Relaxed structures from a DFT study of Se on Ru's site at the coherent twin boundary on (10-12) in Ru (P63/mmc)

They can include metastable forms and reference structures, such as a clean host or a free molecule. Learned potentials proposed many of the starting structures, and made any amorphous part.

A guest at one site (Ru263Se), relaxed in r2SCAN:
264
Lattice="8.1128 -6.3332 0 8.1128 6.3332 0 0 0 34.8499" pbc="T T T"
Ru 2.705 -0.398 0.462
Ru 5.409 -0.398 0.465
Ru 8.114 -0.397 0.466
Ru 10.816 -0.397 0.466
Ru 13.521 -0.398 0.465
Ru 8.112 5.935 0.462
Ru 5.408 -4.146 0.986
Ru 8.114 -4.147 0.982
Ru 10.816 -4.147 0.982
Ru 5.409 2.187 0.986
Ru 8.113 2.184 0.983
Ru 10.817 2.184 0.983
Ru 4.054 -2.139 2.019
Ru 6.764 -2.138 2.02
Ru 9.465 -2.134 2.034
Ru 12.166 -2.138 2.02
Ru 6.763 4.194 2.019
Ru 9.465 4.193 2.02
Ru 1.352 0.459 2.567
Ru 4.055 0.454 2.558
Ru 6.761 0.456 2.562
Ru 9.465 0.454 2.57
Ru 12.169 0.456 2.562
Ru 14.875 0.454 2.558
Ru 5.407 -3.863 3.62
Ru 8.115 -3.858 3.622
Ru 10.815 -3.858 3.622
Ru 5.41 2.471 3.62
Ru 8.112 2.471 3.617
Ru 10.818 2.471 3.617
Ru 2.706 -1.273 4.112
Ru 5.407 -1.27 4.107
Ru 8.112 -1.277 4.127
Ru 10.818 -1.277 4.127
Ru 13.523 -1.27 4.107
Ru 8.112 5.06 4.112
Ru 1.352 0.72 5.187
Ru 4.055 0.723 5.187
Ru 6.761 0.716 5.192
Ru 9.465 0.715 5.205
Ru 12.169 0.716 5.192
Ru 14.875 0.723 5.187
Ru 4.042 -3.046 5.736
Ru 6.77 -3.027 5.719
Ru 9.465 -3.023 5.744
Ru 12.16 -3.027 5.719
Ru 6.775 3.287 5.736
Ru 9.465 3.301 5.721
Ru 5.393 -1.051 6.67
Ru 13.537 -1.051 6.67
Ru 2.7 -1.035 6.693
Ru 8.107 -1.022 6.73
Ru 10.823 -1.022 6.73
Ru 8.117 5.298 6.693
Ru 8.113 -4.659 7.322
Ru 2.704 1.674 7.322
Ru 5.396 1.711 7.331
Ru 8.099 1.693 7.316
Ru 10.831 1.693 7.316
Ru 13.534 1.711 7.331
Ru 9.465 -2.807 8.64
Ru 4.06 -2.743 8.64
Ru 6.772 -2.744 8.64
Ru 12.158 -2.744 8.64
Ru 1.352 -0.163 8.64
Ru 4.074 -0.16 8.64
Ru 6.628 -0.153 8.64
Ru 12.301 -0.153 8.64
Ru 14.856 -0.16 8.64
Se 9.465 -0.128 8.64
Ru 6.757 3.591 8.64
Ru 9.465 3.591 8.64
Ru 5.396 1.711 9.948
Ru 13.534 1.711 9.948
Ru 8.113 -4.659 9.957
Ru 2.704 1.674 9.957
Ru 8.099 1.693 9.963
Ru 10.831 1.693 9.963
Ru 8.107 -1.022 10.549
Ru 10.823 -1.022 10.549
Ru 5.393 -1.051 10.609
Ru 13.537 -1.051 10.609
Ru 2.7 -1.035 10.586
Ru 8.117 5.298 10.586
Ru 4.042 -3.046 11.543
Ru 9.465 -3.023 11.536
Ru 6.775 3.287 11.543
Ru 6.77 -3.027 11.56
Ru 12.16 -3.027 11.56
Ru 9.465 3.301 11.559
Ru 1.352 0.72 12.092
Ru 4.055 0.723 12.092
Ru 6.761 0.716 12.087
Ru 9.465 0.715 12.075
Ru 12.169 0.716 12.087
Ru 14.875 0.723 12.092
Ru 2.706 -1.273 13.168
Ru 5.407 -1.27 13.172
Ru 8.112 -1.277 13.152
Ru 10.818 -1.277 13.152
Ru 13.523 -1.27 13.172
Ru 8.112 5.06 13.168
Ru 5.407 -3.863 13.659
Ru 8.115 -3.858 13.657
Ru 10.815 -3.858 13.657
Ru 5.41 2.471 13.659
Ru 8.112 2.471 13.662
Ru 10.818 2.471 13.662
Ru 1.352 0.459 14.713
Ru 4.055 0.454 14.722
Ru 6.761 0.456 14.717
Ru 9.465 0.454 14.71
Ru 12.169 0.456 14.717
Ru 14.875 0.454 14.722
Ru 9.465 -2.134 15.246
Ru 4.054 -2.139 15.26
Ru 6.764 -2.138 15.259
Ru 12.166 -2.138 15.259
Ru 6.763 4.194 15.26
Ru 9.465 4.193 15.26
Ru 5.408 -4.146 16.294
Ru 8.114 -4.147 16.297
Ru 10.816 -4.147 16.297
Ru 5.409 2.187 16.294
Ru 8.113 2.184 16.297
Ru 10.817 2.184 16.297
Ru 2.705 -0.398 16.817
Ru 5.409 -0.398 16.814
Ru 8.114 -0.397 16.814
Ru 10.816 -0.397 16.814
Ru 13.521 -0.398 16.814
Ru 8.112 5.935 16.817
Ru 4.056 -2.419 17.884
Ru 6.761 -2.416 17.881
Ru 9.465 -2.418 17.878
Ru 12.169 -2.416 17.881
Ru 6.761 3.915 17.884
Ru 9.465 3.917 17.882
Ru 6.761 -5.001 18.401
Ru 9.465 -5.003 18.402
Ru 4.056 1.332 18.401
Ru 6.761 1.332 18.4
Ru 9.465 1.333 18.403
Ru 12.169 1.332 18.4
Ru 2.704 -0.677 19.441
Ru 5.409 -0.677 19.439
Ru 8.113 -0.677 19.439
Ru 10.817 -0.677 19.439
Ru 13.521 -0.677 19.439
Ru 8.113 5.656 19.441
Ru 5.408 -3.27 19.981
Ru 8.113 -3.269 19.98
Ru 10.817 -3.269 19.98
Ru 5.409 3.063 19.981
Ru 8.113 3.064 19.98
Ru 10.817 3.064 19.98
Ru 1.352 1.044 21.039
Ru 4.057 1.046 21.037
Ru 6.761 1.044 21.038
Ru 9.465 1.045 21.039
Ru 12.169 1.044 21.038
Ru 14.873 1.046 21.037
Ru 4.056 -1.544 21.533
Ru 6.761 -1.544 21.532
Ru 9.465 -1.544 21.532
Ru 12.169 -1.544 21.532
Ru 6.761 4.789 21.533
Ru 9.465 4.789 21.532
Ru 5.409 -3.533 22.612
Ru 8.113 -3.534 22.611
Ru 10.817 -3.534 22.611
Ru 5.408 2.8 22.612
Ru 8.113 2.799 22.612
Ru 10.817 2.799 22.612
Ru 8.113 -6.115 23.144
Ru 2.705 0.218 23.144
Ru 5.408 0.219 23.143
Ru 8.113 0.218 23.144
Ru 10.817 0.218 23.144
Ru 13.522 0.219 23.143
Ru 4.057 -1.78 24.112
Ru 6.76 -1.78 24.113
Ru 9.465 -1.779 24.112
Ru 12.169 -1.78 24.113
Ru 6.76 4.554 24.112
Ru 9.465 4.553 24.113
Ru 6.761 -4.508 24.754
Ru 9.465 -4.509 24.755
Ru 4.056 1.825 24.754
Ru 6.761 1.823 24.755
Ru 9.465 1.825 24.754
Ru 12.169 1.823 24.755
Ru 5.408 -2.656 26.065
Ru 8.114 -2.655 26.065
Ru 10.816 -2.655 26.065
Ru 2.704 -0.066 26.065
Ru 5.408 -0.066 26.065
Ru 8.113 -0.066 26.065
Ru 10.817 -0.066 26.065
Ru 13.522 -0.066 26.065
Ru 5.41 3.678 26.065
Ru 8.112 3.678 26.065
Ru 10.818 3.678 26.065
Ru 8.113 6.267 26.065
Ru 6.761 -4.508 27.375
Ru 9.465 -4.509 27.374
Ru 4.056 1.825 27.375
Ru 6.761 1.823 27.374
Ru 9.465 1.825 27.375
Ru 12.169 1.823 27.374
Ru 4.057 -1.78 28.017
Ru 6.76 -1.78 28.016
Ru 9.465 -1.779 28.017
Ru 12.169 -1.78 28.016
Ru 6.76 4.554 28.017
Ru 9.465 4.553 28.016
Ru 8.113 -6.115 28.985
Ru 2.705 0.218 28.985
Ru 5.408 0.219 28.986
Ru 8.113 0.218 28.985
Ru 10.817 0.218 28.985
Ru 13.522 0.219 28.986
Ru 5.409 -3.533 29.517
Ru 8.113 -3.534 29.518
Ru 10.817 -3.534 29.518
Ru 5.408 2.8 29.517
Ru 8.113 2.799 29.517
Ru 10.817 2.799 29.517
Ru 4.056 -1.544 30.596
Ru 6.761 -1.544 30.597
Ru 9.465 -1.544 30.597
Ru 12.169 -1.544 30.597
Ru 6.761 4.789 30.596
Ru 9.465 4.789 30.597
Ru 1.352 1.044 31.09
Ru 4.057 1.046 31.092
Ru 6.761 1.044 31.091
Ru 9.465 1.045 31.09
Ru 12.169 1.044 31.091
Ru 14.873 1.046 31.092
Ru 5.408 -3.27 32.149
Ru 8.113 -3.269 32.149
Ru 10.817 -3.269 32.149
Ru 5.409 3.063 32.149
Ru 8.113 3.064 32.15
Ru 10.817 3.064 32.15
Ru 2.704 -0.677 32.688
Ru 5.409 -0.677 32.69
Ru 8.113 -0.677 32.69
Ru 10.817 -0.677 32.69
Ru 13.521 -0.677 32.69
Ru 8.113 5.656 32.688
Ru 6.761 -5.001 33.728
Ru 9.465 -5.003 33.727
Ru 4.056 1.332 33.728
Ru 6.761 1.332 33.729
Ru 9.465 1.333 33.726
Ru 12.169 1.332 33.729
Ru 4.056 -2.419 34.245
Ru 6.761 -2.416 34.248
Ru 12.169 -2.416 34.248
Ru 6.761 3.915 34.245
Ru 9.465 3.917 34.247
Ru 9.465 -2.418 34.251

A guest at one site (Ru263Se), relaxed in r2SCAN:
264
Lattice="8.1128 -6.3332 0 8.1128 6.3332 0 0 0 34.8499" pbc="T T T"
Ru 2.705 -0.399 0.446
Ru 5.407 -0.394 0.448
Ru 8.11 -0.394 0.448
Ru 10.819 -0.394 0.448
Ru 13.523 -0.394 0.448
Ru 8.112 5.934 0.446
Ru 5.409 -4.143 0.968
Ru 8.112 -4.147 0.961
Ru 10.818 -4.147 0.961
Ru 5.408 2.19 0.968
Ru 8.113 2.187 0.964
Ru 10.817 2.187 0.964
Ru 4.055 -2.138 2.004
Ru 6.758 -2.133 1.999
Ru 9.465 -2.142 1.996
Ru 12.172 -2.133 1.999
Ru 6.762 4.195 2.004
Ru 9.465 4.2 2.011
Ru 1.352 0.459 2.543
Ru 4.058 0.458 2.549
Ru 6.757 0.461 2.543
Ru 9.465 0.459 2.541
Ru 12.173 0.461 2.543
Ru 14.872 0.458 2.549
Ru 5.408 -3.859 3.603
Ru 8.106 -3.863 3.583
Ru 10.824 -3.863 3.583
Ru 5.41 2.474 3.603
Ru 8.112 2.478 3.604
Ru 10.818 2.478 3.604
Ru 2.707 -1.271 4.097
Ru 5.409 -1.27 4.096
Ru 8.11 -1.267 4.077
Ru 10.82 -1.267 4.077
Ru 13.521 -1.27 4.096
Ru 8.11 5.062 4.097
Ru 1.352 0.733 5.172
Ru 4.062 0.722 5.169
Ru 6.765 0.719 5.181
Ru 9.465 0.724 5.172
Ru 12.165 0.719 5.181
Ru 14.868 0.722 5.169
Ru 9.465 -3.014 5.635
Ru 4.055 -3.037 5.717
Ru 6.771 -3.028 5.705
Ru 12.159 -3.028 5.705
Ru 6.762 3.296 5.717
Ru 9.465 3.304 5.716
Ru 8.087 -0.992 6.637
Ru 10.843 -0.992 6.637
Ru 2.7 -1.043 6.681
Ru 5.408 -1.039 6.68
Ru 13.521 -1.039 6.68
Ru 8.117 5.291 6.681
Ru 8.084 -4.708 7.254
Ru 2.733 1.625 7.254
Ru 5.394 1.697 7.327
Ru 8.129 1.685 7.331
Ru 10.801 1.685 7.331
Ru 13.536 1.697 7.327
Se 9.465 -3.019 8.64
Ru 4.082 -2.766 8.64
Ru 6.742 -2.721 8.64
Ru 12.188 -2.721 8.64
Ru 9.465 -0.269 8.64
Ru 1.352 -0.163 8.64
Ru 4.061 -0.175 8.64
Ru 14.869 -0.175 8.64
Ru 6.762 -0.148 8.64
Ru 12.168 -0.148 8.64
Ru 6.736 3.567 8.64
Ru 9.465 3.581 8.64
Ru 8.129 1.685 9.948
Ru 10.801 1.685 9.948
Ru 8.084 -4.708 10.025
Ru 2.733 1.625 10.025
Ru 5.394 1.697 9.953
Ru 13.536 1.697 9.953
Ru 2.7 -1.043 10.598
Ru 5.408 -1.039 10.599
Ru 8.087 -0.992 10.642
Ru 10.843 -0.992 10.642
Ru 13.521 -1.039 10.599
Ru 8.117 5.291 10.598
Ru 4.055 -3.037 11.562
Ru 6.771 -3.028 11.574
Ru 9.465 -3.014 11.644
Ru 12.159 -3.028 11.574
Ru 6.762 3.296 11.562
Ru 9.465 3.304 11.563
Ru 1.352 0.733 12.107
Ru 4.062 0.722 12.11
Ru 6.765 0.719 12.098
Ru 9.465 0.724 12.107
Ru 12.165 0.719 12.098
Ru 14.868 0.722 12.11
Ru 2.707 -1.271 13.182
Ru 5.409 -1.27 13.183
Ru 8.11 -1.267 13.203
Ru 10.82 -1.267 13.203
Ru 13.521 -1.27 13.183
Ru 8.11 5.062 13.182
Ru 5.408 -3.859 13.676
Ru 8.106 -3.863 13.696
Ru 10.824 -3.863 13.696
Ru 5.41 2.474 13.676
Ru 8.112 2.478 13.676
Ru 10.818 2.478 13.676
Ru 1.352 0.459 14.736
Ru 4.058 0.458 14.731
Ru 6.757 0.461 14.736
Ru 9.465 0.459 14.739
Ru 12.173 0.461 14.736
Ru 14.872 0.458 14.731
Ru 4.055 -2.138 15.275
Ru 6.758 -2.133 15.28
Ru 9.465 -2.142 15.283
Ru 12.172 -2.133 15.28
Ru 6.762 4.195 15.275
Ru 9.465 4.2 15.268
Ru 5.409 -4.143 16.311
Ru 8.112 -4.147 16.319
Ru 10.818 -4.147 16.319
Ru 5.408 2.19 16.311
Ru 8.113 2.187 16.315
Ru 10.817 2.187 16.315
Ru 2.705 -0.399 16.834
Ru 5.407 -0.394 16.831
Ru 8.11 -0.394 16.831
Ru 10.819 -0.394 16.831
Ru 13.523 -0.394 16.831
Ru 8.112 5.934 16.834
Ru 4.057 -2.414 17.895
Ru 6.76 -2.415 17.899
Ru 9.465 -2.414 17.899
Ru 12.17 -2.415 17.899
Ru 6.76 3.919 17.895
Ru 9.465 3.919 17.894
Ru 6.761 -4.999 18.416
Ru 9.465 -5.002 18.418
Ru 4.057 1.335 18.416
Ru 6.76 1.335 18.415
Ru 9.465 1.337 18.413
Ru 12.17 1.335 18.415
Ru 2.705 -0.675 19.453
Ru 5.408 -0.675 19.452
Ru 8.113 -0.675 19.453
Ru 10.817 -0.675 19.453
Ru 13.522 -0.675 19.452
Ru 8.112 5.658 19.453
Ru 5.409 -3.268 19.993
Ru 8.113 -3.268 19.993
Ru 10.817 -3.268 19.993
Ru 5.408 3.065 19.993
Ru 8.113 3.065 19.991
Ru 10.817 3.065 19.991
Ru 1.352 1.047 21.049
Ru 4.056 1.047 21.049
Ru 6.761 1.048 21.047
Ru 9.465 1.048 21.048
Ru 12.169 1.048 21.047
Ru 14.874 1.047 21.049
Ru 4.057 -1.542 21.541
Ru 6.761 -1.542 21.542
Ru 9.465 -1.542 21.543
Ru 12.169 -1.542 21.542
Ru 6.76 4.791 21.541
Ru 9.465 4.791 21.542
Ru 5.408 -3.532 22.62
Ru 8.113 -3.532 22.62
Ru 10.817 -3.532 22.62
Ru 5.409 2.801 22.62
Ru 8.112 2.801 22.619
Ru 10.817 2.801 22.619
Ru 8.113 -6.114 23.15
Ru 2.704 0.22 23.15
Ru 5.409 0.22 23.151
Ru 8.113 0.22 23.15
Ru 10.817 0.22 23.15
Ru 13.521 0.22 23.151
Ru 4.056 -1.777 24.117
Ru 6.761 -1.776 24.117
Ru 9.465 -1.776 24.118
Ru 12.169 -1.776 24.117
Ru 6.761 4.556 24.117
Ru 9.465 4.556 24.117
Ru 6.761 -4.508 24.757
Ru 9.465 -4.507 24.756
Ru 4.056 1.825 24.757
Ru 6.761 1.826 24.756
Ru 9.465 1.826 24.757
Ru 12.169 1.826 24.756
Ru 5.409 -2.656 26.065
Ru 8.112 -2.656 26.065
Ru 10.818 -2.656 26.065
Ru 2.704 -0.067 26.065
Ru 5.409 -0.067 26.065
Ru 8.113 -0.068 26.065
Ru 10.817 -0.068 26.065
Ru 13.521 -0.067 26.065
Ru 5.408 3.677 26.065
Ru 8.113 3.677 26.065
Ru 10.817 3.677 26.065
Ru 8.113 6.266 26.065
Ru 6.761 -4.508 27.372
Ru 9.465 -4.507 27.373
Ru 4.056 1.825 27.372
Ru 6.761 1.826 27.373
Ru 9.465 1.826 27.372
Ru 12.169 1.826 27.373
Ru 4.056 -1.777 28.012
Ru 6.761 -1.776 28.012
Ru 9.465 -1.776 28.011
Ru 12.169 -1.776 28.012
Ru 6.761 4.556 28.012
Ru 9.465 4.556 28.012
Ru 8.113 -6.114 28.979
Ru 2.704 0.22 28.979
Ru 5.409 0.22 28.979
Ru 8.113 0.22 28.979
Ru 10.817 0.22 28.979
Ru 13.521 0.22 28.979
Ru 5.408 -3.532 29.509
Ru 8.113 -3.532 29.509
Ru 10.817 -3.532 29.509
Ru 5.409 2.801 29.509
Ru 8.112 2.801 29.51
Ru 10.817 2.801 29.51
Ru 4.057 -1.542 30.588
Ru 6.761 -1.542 30.587
Ru 9.465 -1.542 30.586
Ru 12.169 -1.542 30.587
Ru 6.76 4.791 30.588
Ru 9.465 4.791 30.588
Ru 1.352 1.047 31.081
Ru 4.056 1.047 31.081
Ru 6.761 1.048 31.082
Ru 9.465 1.048 31.081
Ru 12.169 1.048 31.082
Ru 14.874 1.047 31.081
Ru 5.409 -3.268 32.136
Ru 8.113 -3.268 32.136
Ru 10.817 -3.268 32.136
Ru 5.408 3.065 32.136
Ru 8.113 3.065 32.138
Ru 10.817 3.065 32.138
Ru 2.705 -0.675 32.676
Ru 5.408 -0.675 32.677
Ru 8.113 -0.675 32.677
Ru 10.817 -0.675 32.677
Ru 13.522 -0.675 32.677
Ru 8.112 5.658 32.676
Ru 6.761 -4.999 33.714
Ru 9.465 -5.002 33.712
Ru 4.057 1.335 33.714
Ru 6.76 1.335 33.714
Ru 9.465 1.337 33.716
Ru 12.17 1.335 33.714
Ru 4.057 -2.414 34.234
Ru 6.76 -2.415 34.23
Ru 9.465 -2.414 34.23
Ru 12.17 -2.415 34.23
Ru 6.76 3.919 34.234
Ru 9.465 3.919 34.235

A guest at one site (Ru263Se), relaxed in r2SCAN:
264
Lattice="8.1128 -6.3332 0 8.1128 6.3332 0 0 0 34.8499" pbc="T T T"
Ru 2.706 -0.425 0.454
Ru 5.41 -0.424 0.457
Ru 8.113 -0.423 0.458
Ru 10.816 -0.424 0.457
Ru 13.519 -0.425 0.454
Ru 8.113 5.914 0.461
Ru 5.41 -4.173 0.972
Ru 8.113 -4.176 0.973
Ru 10.816 -4.173 0.972
Ru 5.408 2.158 0.972
Ru 8.113 2.162 0.978
Ru 10.817 2.158 0.972
Ru 4.062 -2.167 2.009
Ru 6.762 -2.167 2.015
Ru 9.463 -2.167 2.015
Ru 12.164 -2.167 2.009
Ru 6.76 4.167 2.008
Ru 9.466 4.167 2.008
Ru 1.352 0.426 2.554
Ru 4.061 0.428 2.556
Ru 6.758 0.425 2.554
Ru 9.468 0.425 2.554
Ru 12.165 0.428 2.556
Ru 14.874 0.426 2.554
Ru 5.407 -3.896 3.601
Ru 8.113 -3.896 3.611
Ru 10.819 -3.896 3.601
Ru 5.406 2.448 3.609
Ru 8.113 2.437 3.603
Ru 10.82 2.448 3.609
Ru 2.706 -1.296 4.099
Ru 5.419 -1.312 4.124
Ru 8.113 -1.3 4.114
Ru 10.806 -1.312 4.124
Ru 13.519 -1.296 4.099
Ru 8.113 5.024 4.109
Ru 1.352 0.645 5.172
Ru 14.873 0.645 5.172
Ru 4.062 0.693 5.184
Ru 6.764 0.686 5.194
Ru 9.462 0.686 5.194
Ru 12.164 0.693 5.184
Ru 4.063 -3.054 5.7
Ru 6.747 -3.054 5.693
Ru 9.478 -3.054 5.693
Ru 12.163 -3.054 5.7
Ru 6.76 3.262 5.69
Ru 9.466 3.262 5.69
Ru 2.705 -1.064 6.677
Ru 5.41 -1.058 6.702
Ru 10.815 -1.058 6.702
Ru 13.521 -1.064 6.677
Ru 8.113 -1.046 6.697
Ru 8.113 5.207 6.672
Ru 2.784 1.705 7.343
Ru 5.384 1.708 7.336
Ru 8.113 1.725 7.346
Ru 10.842 1.708 7.336
Ru 13.442 1.705 7.343
Se 8.113 -4.327 7.489
Ru 4.055 -0.16 8.632
Ru 12.17 -0.16 8.632
Ru 1.34 -0.11 8.59
Ru 6.766 -0.111 8.634
Ru 9.459 -0.111 8.634
Ru 14.885 -0.11 8.59
Ru 4.039 -2.741 8.66
Ru 12.186 -2.741 8.66
Ru 6.764 3.614 8.667
Ru 9.462 3.614 8.667
Ru 6.702 -2.658 8.755
Ru 9.524 -2.658 8.755
Ru 2.71 1.694 9.968
Ru 5.408 1.701 9.967
Ru 8.113 1.716 9.957
Ru 10.818 1.701 9.967
Ru 13.516 1.694 9.968
Ru 8.113 -4.664 10.052
Ru 2.686 -0.998 10.573
Ru 5.414 -0.999 10.596
Ru 8.113 -1.011 10.587
Ru 10.811 -0.999 10.596
Ru 13.54 -0.998 10.573
Ru 8.113 5.344 10.564
Ru 4.053 -2.998 11.557
Ru 6.754 -2.999 11.565
Ru 9.472 -2.999 11.565
Ru 12.172 -2.998 11.557
Ru 6.763 3.334 11.55
Ru 9.462 3.334 11.55
Ru 1.358 0.741 12.113
Ru 6.76 0.75 12.101
Ru 9.466 0.75 12.101
Ru 14.868 0.741 12.113
Ru 4.052 0.75 12.093
Ru 12.173 0.75 12.093
Ru 2.705 -1.246 13.162
Ru 5.406 -1.244 13.171
Ru 8.113 -1.249 13.167
Ru 10.819 -1.244 13.171
Ru 13.52 -1.246 13.162
Ru 8.113 5.078 13.169
Ru 5.407 -3.834 13.67
Ru 8.113 -3.84 13.675
Ru 10.819 -3.834 13.67
Ru 5.41 2.496 13.663
Ru 8.113 2.501 13.66
Ru 10.816 2.496 13.663
Ru 1.354 0.476 14.728
Ru 4.057 0.476 14.724
Ru 6.761 0.476 14.724
Ru 9.465 0.476 14.724
Ru 12.169 0.476 14.724
Ru 14.872 0.476 14.728
Ru 4.055 -2.118 15.262
Ru 6.761 -2.119 15.263
Ru 9.465 -2.119 15.263
Ru 12.171 -2.118 15.262
Ru 6.761 4.215 15.262
Ru 9.465 4.215 15.262
Ru 5.409 -4.128 16.302
Ru 8.113 -4.128 16.302
Ru 10.817 -4.128 16.302
Ru 5.409 2.206 16.298
Ru 8.113 2.203 16.303
Ru 10.817 2.206 16.298
Ru 2.704 -0.379 16.82
Ru 5.408 -0.38 16.82
Ru 8.113 -0.377 16.817
Ru 10.818 -0.38 16.82
Ru 13.522 -0.379 16.82
Ru 8.113 5.951 16.822
Ru 4.056 -2.402 17.886
Ru 6.761 -2.401 17.886
Ru 9.465 -2.401 17.886
Ru 12.17 -2.402 17.886
Ru 6.76 3.932 17.885
Ru 9.465 3.932 17.885
Ru 6.761 -4.987 18.406
Ru 9.465 -4.987 18.406
Ru 4.057 1.346 18.405
Ru 6.76 1.345 18.405
Ru 9.466 1.345 18.405
Ru 12.168 1.346 18.405
Ru 2.704 -0.665 19.444
Ru 5.409 -0.664 19.442
Ru 8.113 -0.664 19.444
Ru 10.817 -0.664 19.442
Ru 13.521 -0.665 19.444
Ru 8.113 5.669 19.444
Ru 5.409 -3.259 19.983
Ru 8.113 -3.258 19.982
Ru 10.817 -3.259 19.983
Ru 5.408 3.075 19.982
Ru 8.113 3.074 19.983
Ru 10.817 3.075 19.982
Ru 6.761 -5.278 21.04
Ru 1.352 1.055 21.04
Ru 4.056 1.055 21.04
Ru 6.76 1.055 21.039
Ru 9.465 1.055 21.039
Ru 12.169 1.055 21.04
Ru 4.057 -1.536 21.535
Ru 6.761 -1.536 21.535
Ru 9.465 -1.536 21.535
Ru 12.169 -1.536 21.535
Ru 6.761 4.797 21.535
Ru 9.465 4.797 21.535
Ru 5.408 -3.527 22.613
Ru 8.113 -3.527 22.614
Ru 10.817 -3.527 22.613
Ru 5.409 2.806 22.613
Ru 8.113 2.806 22.613
Ru 10.817 2.806 22.613
Ru 8.113 -6.11 23.141
Ru 2.704 0.223 23.143
Ru 5.409 0.224 23.141
Ru 8.113 0.223 23.142
Ru 10.817 0.224 23.141
Ru 13.522 0.223 23.143
Ru 4.056 -1.774 24.114
Ru 6.76 -1.775 24.113
Ru 9.465 -1.775 24.113
Ru 12.169 -1.774 24.114
Ru 6.761 4.559 24.114
Ru 9.465 4.559 24.114
Ru 6.761 -4.511 24.755
Ru 9.465 -4.511 24.755
Ru 4.056 1.822 24.755
Ru 6.761 1.822 24.755
Ru 9.465 1.822 24.755
Ru 12.169 1.822 24.755
Ru 5.409 -2.661 26.06
Ru 8.113 -2.66 26.06
Ru 10.817 -2.661 26.06
Ru 2.704 -0.072 26.062
Ru 5.408 -0.072 26.064
Ru 8.113 -0.072 26.062
Ru 10.817 -0.072 26.064
Ru 13.521 -0.072 26.062
Ru 5.409 3.672 26.06
Ru 8.113 3.672 26.061
Ru 10.817 3.672 26.06
Ru 8.113 6.261 26.066
Ru 6.76 -4.515 27.373
Ru 9.465 -4.515 27.373
Ru 4.056 1.817 27.373
Ru 6.761 1.818 27.373
Ru 9.465 1.818 27.373
Ru 12.169 1.817 27.373
Ru 4.056 -1.792 28.013
Ru 6.761 -1.793 28.013
Ru 9.465 -1.793 28.013
Ru 12.17 -1.792 28.013
Ru 6.76 4.541 28.013
Ru 9.465 4.541 28.013
Ru 8.113 -6.129 28.979
Ru 2.704 0.205 28.98
Ru 5.408 0.204 28.977
Ru 8.113 0.205 28.98
Ru 10.817 0.204 28.977
Ru 13.521 0.205 28.98
Ru 5.409 -3.549 29.512
Ru 8.113 -3.549 29.512
Ru 10.817 -3.549 29.512
Ru 5.409 2.785 29.513
Ru 8.113 2.783 29.511
Ru 10.817 2.785 29.513
Ru 4.057 -1.561 30.591
Ru 6.761 -1.561 30.591
Ru 9.464 -1.561 30.591
Ru 12.169 -1.561 30.591
Ru 6.761 4.772 30.591
Ru 9.465 4.772 30.591
Ru 1.353 1.027 31.085
Ru 4.057 1.027 31.084
Ru 6.761 1.026 31.084
Ru 9.465 1.026 31.084
Ru 12.169 1.027 31.084
Ru 14.873 1.027 31.085
Ru 5.408 -3.289 32.143
Ru 8.113 -3.288 32.142
Ru 10.817 -3.289 32.143
Ru 5.408 3.044 32.141
Ru 8.113 3.044 32.143
Ru 10.817 3.044 32.141
Ru 2.703 -0.697 32.683
Ru 5.41 -0.698 32.684
Ru 8.113 -0.693 32.685
Ru 10.816 -0.698 32.684
Ru 13.522 -0.697 32.683
Ru 8.113 5.635 32.683
Ru 6.762 -5.024 33.72
Ru 9.464 -5.024 33.72
Ru 4.057 1.309 33.719
Ru 6.761 1.308 33.718
Ru 9.465 1.308 33.718
Ru 12.169 1.309 33.719
Ru 4.057 -2.442 34.238
Ru 6.76 -2.442 34.241
Ru 9.465 -2.442 34.241
Ru 12.169 -2.442 34.238
Ru 6.761 3.891 34.238
Ru 9.465 3.891 34.238
